Relaxed structures from a DFT study of a neutral In atom on Ga's site in clean GaN(10-10), strained by +3.0% in its plane

They can include metastable forms and reference structures, such as a clean host or a free molecule. Learned potentials proposed many of the starting structures, and made any amorphous part.

A slab (Ga79H16InN80), relaxed in r2SCAN+rVV10 with the first 48 atoms held:
176
Lattice="13.0888 0 0 0 10.6586 0 0 0 25" pbc="T T F"
H 0 4.79 6
H 3.272 4.79 6
H 6.544 4.79 6
H 9.817 4.79 6
H 0 10.119 6
H 3.272 10.119 6
H 6.544 10.119 6
H 9.817 10.119 6
H 0 2.355 6.526
H 3.272 2.355 6.526
H 6.544 2.355 6.526
H 9.817 2.355 6.526
H 0 7.684 6.526
H 3.272 7.684 6.526
H 6.544 7.684 6.526
H 9.817 7.684 6.526
Ga 0 0 7.474
Ga 3.272 0 7.474
Ga 6.544 0 7.474
Ga 9.817 0 7.474
N 0 2.008 7.474
N 3.272 2.008 7.474
N 6.544 2.008 7.474
N 9.817 2.008 7.474
Ga 0 5.329 7.474
Ga 3.272 5.329 7.474
Ga 6.544 5.329 7.474
Ga 9.817 5.329 7.474
N 0 7.337 7.474
N 3.272 7.337 7.474
N 6.544 7.337 7.474
N 9.817 7.337 7.474
Ga 1.636 2.665 8.372
Ga 4.908 2.665 8.372
Ga 8.181 2.665 8.372
Ga 11.453 2.665 8.372
N 1.636 4.672 8.372
N 4.908 4.672 8.372
N 8.181 4.672 8.372
N 11.453 4.672 8.372
Ga 1.636 7.994 8.372
Ga 4.908 7.994 8.372
Ga 8.181 7.994 8.372
Ga 11.453 7.994 8.372
N 1.636 10.002 8.372
N 4.908 10.002 8.372
N 8.181 10.002 8.372
N 11.453 10.002 8.372
N 1.638 1.984 10.19
N 4.908 1.984 10.19
N 8.179 1.984 10.19
N 11.453 1.984 10.189
Ga 1.637 5.312 10.193
Ga 4.908 5.312 10.193
Ga 8.179 5.312 10.193
Ga 11.453 5.312 10.193
N 1.637 7.313 10.19
N 4.908 7.313 10.19
N 8.18 7.313 10.19
N 11.453 7.312 10.19
Ga 1.637 10.641 10.193
Ga 4.908 10.641 10.193
Ga 8.18 10.641 10.193
Ga 11.453 10.641 10.192
Ga 0.001 2.662 11.072
Ga 3.274 2.662 11.076
Ga 6.543 2.662 11.076
Ga 9.816 2.662 11.072
N 0.001 4.649 11.073
N 3.273 4.648 11.075
N 6.544 4.648 11.075
N 9.816 4.649 11.073
Ga 0 7.991 11.073
Ga 3.273 7.991 11.074
Ga 6.544 7.991 11.074
Ga 9.816 7.991 11.073
N 0 9.977 11.07
N 3.273 9.978 11.072
N 6.544 9.978 11.072
N 9.817 9.977 11.07
N 0.001 1.983 12.903
N 3.275 1.983 12.911
N 6.542 1.983 12.911
N 9.816 1.983 12.903
Ga 0.002 5.317 12.903
Ga 3.274 5.317 12.905
Ga 6.542 5.317 12.905
Ga 9.815 5.317 12.903
N 0 7.312 12.906
N 3.273 7.312 12.908
N 6.544 7.312 12.908
N 9.816 7.312 12.906
Ga 0 10.647 12.898
Ga 3.273 10.647 12.902
Ga 6.544 10.647 12.902
Ga 9.817 10.647 12.898
Ga 1.637 2.663 13.77
Ga 4.908 2.662 13.784
Ga 8.18 2.663 13.77
Ga 11.453 2.663 13.763
N 1.639 4.65 13.77
N 4.908 4.649 13.775
N 8.178 4.65 13.77
N 11.453 4.649 13.764
Ga 1.636 7.991 13.77
Ga 4.908 7.992 13.774
Ga 8.181 7.991 13.77
Ga 11.453 7.992 13.768
N 1.635 9.978 13.762
N 4.908 9.98 13.768
N 8.182 9.978 13.762
N 11.453 9.978 13.762
N 1.633 1.983 15.609
N 4.908 1.982 15.634
N 8.184 1.983 15.609
N 11.453 1.979 15.604
Ga 1.64 5.303 15.622
Ga 4.908 5.305 15.627
Ga 8.177 5.303 15.622
Ga 11.453 5.307 15.613
N 1.635 7.307 15.614
N 4.908 7.309 15.618
N 8.182 7.307 15.614
N 11.453 7.31 15.612
Ga 1.633 10.639 15.61
Ga 4.908 10.638 15.618
Ga 8.184 10.639 15.61
Ga 11.453 10.635 15.611
Ga 9.822 2.676 16.428
Ga 13.083 2.676 16.428
Ga -0.001 8.008 16.434
Ga 3.269 8.01 16.434
Ga 6.547 8.01 16.434
Ga 9.817 8.008 16.434
Ga 3.265 2.672 16.457
Ga 6.551 2.672 16.457
N 3.277 4.652 16.485
N 6.539 4.652 16.485
N 9.818 4.652 16.461
N 13.087 4.652 16.461
N -0.001 9.983 16.458
N 3.268 9.98 16.452
N 6.549 9.98 16.452
N 9.817 9.983 16.458
N 3.165 1.918 18.326
N 6.651 1.918 18.326
N 9.843 1.955 18.336
N 13.062 1.955 18.336
N 3.262 7.316 18.339
N 6.554 7.316 18.339
N 9.822 7.285 18.34
N 13.084 7.285 18.34
Ga 3.263 5.33 18.408
Ga 6.554 5.33 18.408
Ga 9.821 5.298 18.392
Ga 13.085 5.298 18.392
Ga 3.246 10.605 18.38
Ga 6.571 10.605 18.38
Ga 9.823 10.622 18.393
Ga 13.083 10.622 18.393
Ga 1.586 2.817 18.893
Ga 8.23 2.817 18.893
Ga 11.453 2.821 18.897
Ga 1.622 8.142 18.903
Ga 8.195 8.142 18.903
Ga 11.453 8.139 18.899
Ga 4.908 8.151 18.907
N 1.631 4.628 19.104
N 8.186 4.628 19.104
N 11.453 4.629 19.106
N 1.62 9.947 19.112
N 8.196 9.947 19.112
N 11.453 9.948 19.101
N 4.908 9.974 19.087
In 4.908 2.797 19.158
N 4.908 4.832 19.222

A slab (Ga79H16InN80), relaxed in r2SCAN+rVV10 with the first 48 atoms held:
176
Lattice="13.0888 0 0 0 10.6586 0 0 0 25" pbc="T T F"
H 0 4.79 6
H 3.272 4.79 6
H 6.544 4.79 6
H 9.817 4.79 6
H 0 10.119 6
H 3.272 10.119 6
H 6.544 10.119 6
H 9.817 10.119 6
H 0 2.355 6.526
H 3.272 2.355 6.526
H 6.544 2.355 6.526
H 9.817 2.355 6.526
H 0 7.684 6.526
H 3.272 7.684 6.526
H 6.544 7.684 6.526
H 9.817 7.684 6.526
Ga 0 0 7.474
Ga 3.272 0 7.474
Ga 6.544 0 7.474
Ga 9.817 0 7.474
N 0 2.008 7.474
N 3.272 2.008 7.474
N 6.544 2.008 7.474
N 9.817 2.008 7.474
Ga 0 5.329 7.474
Ga 3.272 5.329 7.474
Ga 6.544 5.329 7.474
Ga 9.817 5.329 7.474
N 0 7.337 7.474
N 3.272 7.337 7.474
N 6.544 7.337 7.474
N 9.817 7.337 7.474
Ga 1.636 2.665 8.372
Ga 4.908 2.665 8.372
Ga 8.181 2.665 8.372
Ga 11.453 2.665 8.372
N 1.636 4.672 8.372
N 4.908 4.672 8.372
N 8.181 4.672 8.372
N 11.453 4.672 8.372
Ga 1.636 7.994 8.372
Ga 4.908 7.994 8.372
Ga 8.181 7.994 8.372
Ga 11.453 7.994 8.372
N 1.636 10.002 8.372
N 4.908 10.002 8.372
N 8.181 10.002 8.372
N 11.453 10.002 8.372
N 1.636 1.984 10.191
N 4.908 1.984 10.191
N 8.18 1.984 10.191
N 11.453 1.984 10.191
Ga 1.637 5.312 10.193
Ga 4.908 5.312 10.193
Ga 8.18 5.312 10.192
Ga 11.453 5.312 10.192
N 1.637 7.313 10.19
N 4.908 7.313 10.19
N 8.18 7.313 10.19
N 11.453 7.313 10.19
Ga 1.636 10.641 10.193
Ga 4.908 10.641 10.193
Ga 8.181 10.642 10.192
Ga 11.452 10.642 10.192
Ga 0.001 2.662 11.075
Ga 3.272 2.662 11.076
Ga 6.544 2.662 11.075
Ga 9.817 2.662 11.075
N 0 4.648 11.071
N 3.272 4.649 11.073
N 6.544 4.648 11.071
N 9.817 4.648 11.071
Ga 0 7.991 11.073
Ga 3.272 7.991 11.075
Ga 6.544 7.991 11.073
Ga 9.817 7.992 11.072
N -0.001 9.978 11.07
N 3.272 9.978 11.073
N 6.545 9.978 11.07
N 9.817 9.978 11.074
N 0.001 1.984 12.91
N 3.272 1.983 12.91
N 6.543 1.984 12.91
N 9.817 1.983 12.911
Ga 0.001 5.317 12.9
Ga 3.272 5.318 12.903
Ga 6.544 5.317 12.9
Ga 9.817 5.317 12.899
N 0.001 7.312 12.906
N 3.272 7.313 12.91
N 6.544 7.312 12.906
N 9.817 7.312 12.904
Ga -0.001 10.647 12.898
Ga 3.272 10.646 12.903
Ga 6.546 10.648 12.898
Ga 9.817 10.646 12.904
Ga 1.637 2.662 13.776
Ga 4.907 2.662 13.776
Ga 8.179 2.663 13.773
Ga 11.454 2.662 13.773
N 1.636 4.649 13.766
N 4.908 4.649 13.766
N 8.18 4.649 13.763
N 11.453 4.649 13.763
Ga 1.635 7.993 13.773
Ga 4.909 7.994 13.773
Ga 8.18 7.992 13.768
Ga 11.453 7.992 13.768
N 1.631 9.98 13.762
N 4.913 9.98 13.762
N 8.178 9.979 13.767
N 11.455 9.979 13.767
N 1.643 1.983 15.626
N 4.902 1.983 15.626
N 8.178 1.979 15.62
N 11.455 1.979 15.62
Ga 1.631 5.311 15.613
Ga 4.913 5.311 15.613
Ga 8.181 5.306 15.611
Ga 11.452 5.306 15.611
N 1.63 7.308 15.617
N 4.915 7.308 15.617
N 8.181 7.31 15.61
N 11.452 7.31 15.61
Ga 1.637 10.634 15.612
Ga 4.907 10.634 15.612
Ga 8.177 10.635 15.617
Ga 11.456 10.635 15.617
Ga 0.002 2.672 16.444
Ga 3.272 2.706 16.446
Ga 6.542 2.672 16.444
Ga 9.817 2.679 16.438
Ga 3.272 7.998 16.436
Ga 6.549 8.011 16.438
Ga 9.817 8.005 16.433
Ga 13.085 8.011 16.438
N 3.272 9.952 16.415
N 6.546 4.648 16.458
N 13.087 4.648 16.458
N 3.272 4.677 16.462
N 9.817 4.653 16.456
N 0.005 9.989 16.478
N 6.54 9.989 16.478
N 9.817 9.981 16.453
N 9.817 1.956 18.342
N 6.576 7.277 18.327
N 9.817 7.279 18.338
N 13.058 7.277 18.327
N 0.011 1.961 18.365
N 6.534 1.961 18.365
N 3.272 2.116 18.377
Ga 3.272 5.32 18.392
Ga 6.568 5.304 18.38
Ga 9.817 5.288 18.388
Ga 13.065 5.304 18.381
N 3.272 7.312 18.356
Ga 6.579 10.611 18.426
Ga 9.816 10.623 18.382
Ga 13.055 10.611 18.426
In 3.272 10.636 18.543
Ga 8.183 2.806 18.904
Ga 11.45 2.806 18.904
Ga 1.609 2.89 18.923
Ga 4.935 2.89 18.923
Ga 1.597 8.09 18.935
Ga 4.948 8.09 18.935
Ga 8.194 8.141 18.901
Ga 11.439 8.141 18.9
N 8.187 4.615 19.098
N 11.446 4.616 19.098
N 1.621 4.696 19.115
N 4.924 4.696 19.115
N 8.212 9.948 19.108
N 11.421 9.948 19.108
N 1.484 9.871 19.276
N 5.06 9.871 19.275

A slab (Ga79H16InN80), relaxed in r2SCAN+rVV10 with the first 48 atoms held:
176
Lattice="13.0888 0 0 0 10.6586 0 0 0 25" pbc="T T F"
H 0 4.79 6
H 3.272 4.79 6
H 6.544 4.79 6
H 9.817 4.79 6
H 0 10.119 6
H 3.272 10.119 6
H 6.544 10.119 6
H 9.817 10.119 6
H 0 2.355 6.526
H 3.272 2.355 6.526
H 6.544 2.355 6.526
H 9.817 2.355 6.526
H 0 7.684 6.526
H 3.272 7.684 6.526
H 6.544 7.684 6.526
H 9.817 7.684 6.526
Ga 0 0 7.474
Ga 3.272 0 7.474
Ga 6.544 0 7.474
Ga 9.817 0 7.474
N 0 2.008 7.474
N 3.272 2.008 7.474
N 6.544 2.008 7.474
N 9.817 2.008 7.474
Ga 0 5.329 7.474
Ga 3.272 5.329 7.474
Ga 6.544 5.329 7.474
Ga 9.817 5.329 7.474
N 0 7.337 7.474
N 3.272 7.337 7.474
N 6.544 7.337 7.474
N 9.817 7.337 7.474
Ga 1.636 2.665 8.372
Ga 4.908 2.665 8.372
Ga 8.181 2.665 8.372
Ga 11.453 2.665 8.372
N 1.636 4.672 8.372
N 4.908 4.672 8.372
N 8.181 4.672 8.372
N 11.453 4.672 8.372
Ga 1.636 7.994 8.372
Ga 4.908 7.994 8.372
Ga 8.181 7.994 8.372
Ga 11.453 7.994 8.372
N 1.636 10.002 8.372
N 4.908 10.002 8.372
N 8.181 10.002 8.372
N 11.453 10.002 8.372
N 1.636 1.984 10.191
N 4.908 1.984 10.191
N 8.184 1.982 10.186
N 11.449 1.982 10.186
Ga 1.637 5.312 10.194
Ga 4.908 5.312 10.194
Ga 8.181 5.313 10.193
Ga 11.452 5.313 10.193
N 1.637 7.313 10.191
N 4.908 7.313 10.191
N 8.181 7.313 10.19
N 11.452 7.313 10.19
Ga 1.636 10.641 10.194
Ga 4.908 10.641 10.194
Ga 8.181 10.64 10.193
Ga 11.452 10.64 10.193
Ga 3.272 2.661 11.078
Ga 6.551 2.663 11.065
Ga 9.817 2.661 11.073
Ga 13.083 2.663 11.065
N -0.001 4.649 11.072
N 3.272 4.648 11.077
N 6.545 4.649 11.072
N 9.817 4.648 11.073
Ga -0.001 7.99 11.075
Ga 3.272 7.991 11.077
Ga 6.545 7.99 11.075
Ga 9.817 7.991 11.076
N -0.001 9.976 11.072
N 3.272 9.979 11.076
N 6.546 9.976 11.072
N 9.817 9.977 11.074
N 3.272 1.988 12.92
N 6.561 1.982 12.889
N 9.817 1.982 12.906
N 13.072 1.982 12.889
Ga 3.272 5.314 12.908
Ga 6.547 5.317 12.903
Ga 9.817 5.317 12.903
Ga 13.086 5.317 12.903
N 3.272 7.309 12.912
N 6.547 7.311 12.909
N 9.817 7.312 12.91
N 13.087 7.311 12.909
Ga 3.272 10.649 12.907
Ga 6.548 10.647 12.9
Ga 9.817 10.646 12.904
Ga 13.085 10.647 12.9
Ga 1.609 2.659 13.757
Ga 4.935 2.659 13.757
Ga 8.185 2.661 13.774
Ga 11.448 2.661 13.774
N 8.182 4.648 13.77
N 11.451 4.648 13.77
N 1.633 4.651 13.776
N 4.911 4.651 13.776
Ga 1.634 7.996 13.769
Ga 4.91 7.996 13.769
Ga 8.181 7.992 13.775
Ga 11.452 7.992 13.775
N 1.634 9.975 13.762
N 4.911 9.975 13.762
N 8.181 9.979 13.772
N 11.452 9.979 13.772
N 1.51 1.929 15.565
N 5.034 1.929 15.565
N 8.2 1.98 15.622
N 11.433 1.98 15.622
Ga 8.184 5.307 15.619
Ga 11.449 5.307 15.619
Ga 1.621 5.351 15.616
Ga 4.924 5.351 15.616
N 1.627 7.345 15.621
N 4.918 7.345 15.621
N 8.184 7.308 15.62
N 11.449 7.308 15.62
Ga 1.612 10.611 15.617
Ga 4.932 10.611 15.617
Ga 8.186 10.637 15.623
Ga 11.447 10.637 15.623
Ga 9.817 2.68 16.449
Ga 9.817 8.006 16.446
In 3.272 2.68 16.478
Ga 6.578 2.679 16.452
Ga 13.055 2.679 16.452
N 6.546 4.657 16.466
N 9.817 4.654 16.47
N 13.087 4.657 16.466
N 3.272 4.82 16.478
Ga 3.272 8.022 16.456
Ga 6.557 8.011 16.451
Ga 13.076 8.011 16.451
N 3.272 10.013 16.485
N 6.56 9.976 16.48
N 9.817 9.979 16.471
N 13.074 9.976 16.48
N -0.001 1.957 18.371
N 6.545 1.957 18.371
N 9.817 1.952 18.36
Ga 3.272 5.322 18.42
Ga 6.547 5.287 18.398
Ga 9.817 5.29 18.401
Ga 13.086 5.287 18.398
N 3.272 7.306 18.374
N 6.551 7.279 18.355
N 9.817 7.283 18.355
N 13.083 7.279 18.355
Ga 6.549 10.619 18.411
Ga 9.817 10.617 18.405
Ga 13.084 10.619 18.411
Ga 3.272 10.601 18.465
N 3.272 1.916 18.573
Ga 8.186 2.806 18.92
Ga 11.448 2.806 18.92
Ga 1.624 8.132 18.921
Ga 4.92 8.132 18.921
Ga 8.183 8.136 18.914
Ga 11.45 8.136 18.914
Ga 1.622 2.804 18.995
Ga 4.923 2.804 18.995
N 1.636 4.623 19.105
N 4.909 4.623 19.105
N 8.182 4.618 19.107
N 11.452 4.618 19.108
N 1.621 9.937 19.126
N 4.923 9.937 19.126
N 8.184 9.947 19.115
N 11.449 9.946 19.115

A slab (Ga79H16InN80), relaxed in r2SCAN+rVV10 with the first 48 atoms held:
176
Lattice="13.0888 0 0 0 10.6586 0 0 0 25" pbc="T T F"
H 0 4.79 6
H 3.272 4.79 6
H 6.544 4.79 6
H 9.817 4.79 6
H 0 10.119 6
H 3.272 10.119 6
H 6.544 10.119 6
H 9.817 10.119 6
H 0 2.355 6.526
H 3.272 2.355 6.526
H 6.544 2.355 6.526
H 9.817 2.355 6.526
H 0 7.684 6.526
H 3.272 7.684 6.526
H 6.544 7.684 6.526
H 9.817 7.684 6.526
Ga 0 0 7.474
Ga 3.272 0 7.474
Ga 6.544 0 7.474
Ga 9.817 0 7.474
N 0 2.008 7.474
N 3.272 2.008 7.474
N 6.544 2.008 7.474
N 9.817 2.008 7.474
Ga 0 5.329 7.474
Ga 3.272 5.329 7.474
Ga 6.544 5.329 7.474
Ga 9.817 5.329 7.474
N 0 7.337 7.474
N 3.272 7.337 7.474
N 6.544 7.337 7.474
N 9.817 7.337 7.474
Ga 1.636 2.665 8.372
Ga 4.908 2.665 8.372
Ga 8.181 2.665 8.372
Ga 11.453 2.665 8.372
N 1.636 4.672 8.372
N 4.908 4.672 8.372
N 8.181 4.672 8.372
N 11.453 4.672 8.372
Ga 1.636 7.994 8.372
Ga 4.908 7.994 8.372
Ga 8.181 7.994 8.372
Ga 11.453 7.994 8.372
N 1.636 10.002 8.372
N 4.908 10.002 8.372
N 8.181 10.002 8.372
N 11.453 10.002 8.372
N 1.634 1.985 10.192
N 4.908 1.983 10.192
N 8.182 1.985 10.192
N 11.453 1.984 10.192
Ga 1.635 5.312 10.193
Ga 4.908 5.312 10.194
Ga 8.182 5.312 10.193
Ga 11.453 5.312 10.194
N 1.634 7.312 10.19
N 4.908 7.314 10.193
N 8.183 7.312 10.19
N 11.453 7.313 10.191
Ga 1.629 10.643 10.188
Ga 4.908 10.64 10.192
Ga 8.188 10.643 10.188
Ga 11.453 10.641 10.194
Ga -0.001 2.663 11.078
Ga 3.271 2.662 11.076
Ga 6.545 2.662 11.076
Ga 9.818 2.663 11.078
N -0.001 4.649 11.075
N 3.271 4.648 11.073
N 6.545 4.648 11.073
N 9.817 4.649 11.075
Ga -0.001 7.991 11.076
Ga 3.269 7.993 11.073
Ga 6.548 7.993 11.073
Ga 9.818 7.991 11.076
N 3.261 9.978 11.055
N 6.556 9.978 11.055
N 9.819 9.978 11.076
N 13.087 9.978 11.076
N -0.001 1.983 12.913
N 3.275 1.986 12.914
N 6.541 1.986 12.914
N 9.818 1.983 12.913
Ga 3.264 5.323 12.901
Ga 6.553 5.323 12.901
Ga 9.818 5.318 12.905
Ga 13.087 5.318 12.905
N 3.261 7.309 12.908
N 6.556 7.309 12.908
N 9.819 7.314 12.911
N 13.087 7.314 12.911
Ga 3.262 10.645 12.88
Ga 6.554 10.645 12.88
Ga 9.82 10.647 12.906
Ga 13.085 10.647 12.906
N 4.908 9.933 13.651
Ga 1.635 2.661 13.779
Ga 4.908 2.703 13.766
Ga 8.181 2.661 13.779
Ga 11.453 2.663 13.779
N 1.634 4.647 13.771
N 8.183 4.647 13.771
N 11.453 4.65 13.773
N 4.908 4.682 13.766
Ga 1.632 7.995 13.779
Ga 4.908 7.972 13.759
Ga 8.185 7.995 13.778
Ga 11.453 7.992 13.78
N 1.634 9.984 13.776
N 8.183 9.984 13.776
N 11.453 9.98 13.778
N 1.635 1.986 15.629
N 8.182 1.986 15.629
N 11.453 1.981 15.625
N 4.908 2.143 15.635
Ga 1.622 5.312 15.619
Ga 4.908 5.319 15.627
Ga 8.194 5.312 15.619
Ga 11.453 5.305 15.624
N 1.618 7.303 15.619
N 4.908 7.335 15.634
N 8.199 7.303 15.619
N 11.453 7.307 15.626
Ga 1.594 10.635 15.633
Ga 8.222 10.635 15.633
Ga 11.453 10.636 15.632
In 4.908 10.647 15.667
Ga 3.251 2.729 16.461
Ga 6.566 2.729 16.461
Ga 9.82 2.679 16.453
Ga 13.085 2.679 16.453
N 3.26 4.693 16.479
N 6.557 4.693 16.479
N 9.821 4.651 16.474
N 13.085 4.651 16.474
Ga 3.241 7.977 16.469
Ga 6.576 7.977 16.469
Ga 9.823 8.007 16.455
Ga 13.082 8.007 16.455
N 9.838 9.981 16.49
N 13.067 9.981 16.49
N 3.131 9.927 16.557
N 6.686 9.927 16.557
N 3.265 1.955 18.361
N 6.552 1.955 18.361
N 9.819 1.953 18.364
N 13.086 1.953 18.364
Ga -0.001 5.292 18.407
Ga 3.268 5.296 18.42
Ga 6.549 5.296 18.42
Ga 9.818 5.292 18.407
N 0 7.286 18.363
N 3.264 7.284 18.383
N 6.553 7.284 18.383
N 9.816 7.286 18.363
Ga 9.822 10.617 18.431
Ga 13.083 10.617 18.43
Ga 3.234 10.616 18.451
Ga 6.583 10.616 18.451
Ga 1.63 2.809 18.923
Ga 4.908 2.801 18.911
Ga 8.187 2.809 18.923
Ga 11.453 2.81 18.919
Ga 1.628 8.145 18.941
Ga 4.908 8.141 18.91
Ga 8.189 8.145 18.941
Ga 11.453 8.136 18.924
N 1.632 4.619 19.117
N 4.908 4.613 19.102
N 8.185 4.619 19.117
N 11.453 4.621 19.112
N 11.453 9.945 19.136
N 4.908 9.955 19.085
N 1.611 9.952 19.19
N 8.206 9.952 19.19

A slab (Ga79H16InN80), relaxed in r2SCAN+rVV10 with the first 48 atoms held:
176
Lattice="13.0888 0 0 0 10.6586 0 0 0 25" pbc="T T F"
H 0 4.79 6
H 3.272 4.79 6
H 6.544 4.79 6
H 9.817 4.79 6
H 0 10.119 6
H 3.272 10.119 6
H 6.544 10.119 6
H 9.817 10.119 6
H 0 2.355 6.526
H 3.272 2.355 6.526
H 6.544 2.355 6.526
H 9.817 2.355 6.526
H 0 7.684 6.526
H 3.272 7.684 6.526
H 6.544 7.684 6.526
H 9.817 7.684 6.526
Ga 0 0 7.474
Ga 3.272 0 7.474
Ga 6.544 0 7.474
Ga 9.817 0 7.474
N 0 2.008 7.474
N 3.272 2.008 7.474
N 6.544 2.008 7.474
N 9.817 2.008 7.474
Ga 0 5.329 7.474
Ga 3.272 5.329 7.474
Ga 6.544 5.329 7.474
Ga 9.817 5.329 7.474
N 0 7.337 7.474
N 3.272 7.337 7.474
N 6.544 7.337 7.474
N 9.817 7.337 7.474
Ga 1.636 2.665 8.372
Ga 4.908 2.665 8.372
Ga 8.181 2.665 8.372
Ga 11.453 2.665 8.372
N 1.636 4.672 8.372
N 4.908 4.672 8.372
N 8.181 4.672 8.372
N 11.453 4.672 8.372
Ga 1.636 7.994 8.372
Ga 4.908 7.994 8.372
Ga 8.181 7.994 8.372
Ga 11.453 7.994 8.372
N 1.636 10.002 8.372
N 4.908 10.002 8.372
N 8.181 10.002 8.372
N 11.453 10.002 8.372
N 1.64 1.989 10.197
N 4.905 1.989 10.197
N 8.181 1.984 10.193
N 11.452 1.984 10.193
Ga 1.628 5.317 10.192
Ga 4.917 5.317 10.192
Ga 8.182 5.312 10.195
Ga 11.452 5.312 10.195
N 1.625 7.309 10.19
N 4.919 7.309 10.19
N 8.182 7.314 10.192
N 11.451 7.314 10.192
Ga 1.627 10.642 10.181
Ga 4.917 10.642 10.181
Ga 8.183 10.641 10.195
Ga 11.45 10.641 10.195
N 3.272 9.929 10.961
Ga -0.001 2.661 11.082
Ga 3.272 2.707 11.068
Ga 6.546 2.661 11.082
Ga 9.817 2.662 11.08
N 6.547 4.647 11.079
N 9.817 4.649 11.079
N 13.086 4.647 11.079
N 3.272 4.684 11.073
Ga 3.272 7.968 11.063
Ga 6.548 7.994 11.081
Ga 9.817 7.991 11.081
Ga 13.085 7.994 11.081
N 6.548 9.983 11.085
N 9.817 9.979 11.08
N 13.086 9.983 11.085
In 3.272 0.002 12.948
N 6.546 1.988 12.921
N 9.817 1.985 12.916
N 13.087 1.988 12.921
N 3.272 2.15 12.926
Ga 3.272 5.33 12.915
Ga 6.558 5.322 12.908
Ga 9.817 5.317 12.911
Ga 13.076 5.322 12.908
N 3.272 7.336 12.925
N 6.562 7.306 12.913
N 9.817 7.31 12.916
N 13.072 7.306 12.913
Ga 6.586 10.646 12.923
Ga 9.817 10.649 12.913
Ga 13.047 10.646 12.923
Ga 1.616 2.709 13.797
Ga 4.928 2.709 13.797
Ga 8.185 2.664 13.788
Ga 11.448 2.664 13.787
N 8.185 4.649 13.781
N 11.448 4.649 13.781
N 1.624 4.685 13.786
N 4.921 4.685 13.786
Ga 1.607 7.965 13.802
Ga 4.938 7.965 13.802
Ga 8.188 7.992 13.788
Ga 11.445 7.992 13.788
N 8.205 9.978 13.792
N 11.428 9.978 13.792
N 1.498 9.925 13.859
N 5.047 9.925 13.859
N 1.63 1.982 15.633
N 4.914 1.982 15.633
N 8.183 1.98 15.635
N 11.45 1.98 15.635
Ga 1.632 5.31 15.644
Ga 4.913 5.31 15.644
Ga 8.182 5.306 15.632
Ga 11.451 5.306 15.632
N 8.182 7.31 15.635
N 11.451 7.31 15.635
Ga 8.189 10.634 15.644
Ga 11.444 10.634 15.644
N 1.63 7.305 15.652
N 4.914 7.305 15.652
Ga 1.602 10.632 15.67
Ga 4.942 10.632 15.67
Ga 3.272 2.674 16.455
Ga 6.55 2.677 16.463
Ga 9.817 2.678 16.462
Ga 13.083 2.677 16.463
N 3.272 4.649 16.476
N 6.549 4.651 16.483
N 9.817 4.653 16.481
N 13.084 4.651 16.483
Ga 3.272 8.009 16.459
Ga 6.552 8.008 16.47
Ga 9.817 8.006 16.465
Ga 13.081 8.008 16.47
N 3.272 9.987 16.474
N 6.569 9.982 16.518
N 9.817 9.98 16.5
N 13.064 9.982 16.518
N 3.272 1.954 18.366
N 6.547 1.954 18.375
N 9.817 1.954 18.373
N 13.086 1.954 18.375
Ga 3.272 5.29 18.411
Ga 6.547 5.291 18.417
Ga 9.817 5.292 18.415
Ga 13.086 5.291 18.417
N 3.272 7.284 18.368
N 6.549 7.284 18.377
N 9.817 7.285 18.373
N 13.085 7.284 18.377
Ga 3.272 10.62 18.418
Ga 6.555 10.619 18.44
Ga 9.817 10.617 18.434
Ga 13.079 10.619 18.44
Ga 1.636 2.809 18.921
Ga 4.908 2.809 18.921
Ga 8.182 2.81 18.928
Ga 11.451 2.81 18.928
Ga 1.636 8.136 18.925
Ga 4.909 8.136 18.925
Ga 8.183 8.138 18.937
Ga 11.45 8.138 18.937
N 1.636 4.62 19.115
N 4.908 4.62 19.114
N 8.182 4.621 19.122
N 11.451 4.621 19.122
N 1.637 9.948 19.121
N 4.908 9.948 19.121
N 8.186 9.948 19.153
N 11.447 9.948 19.153
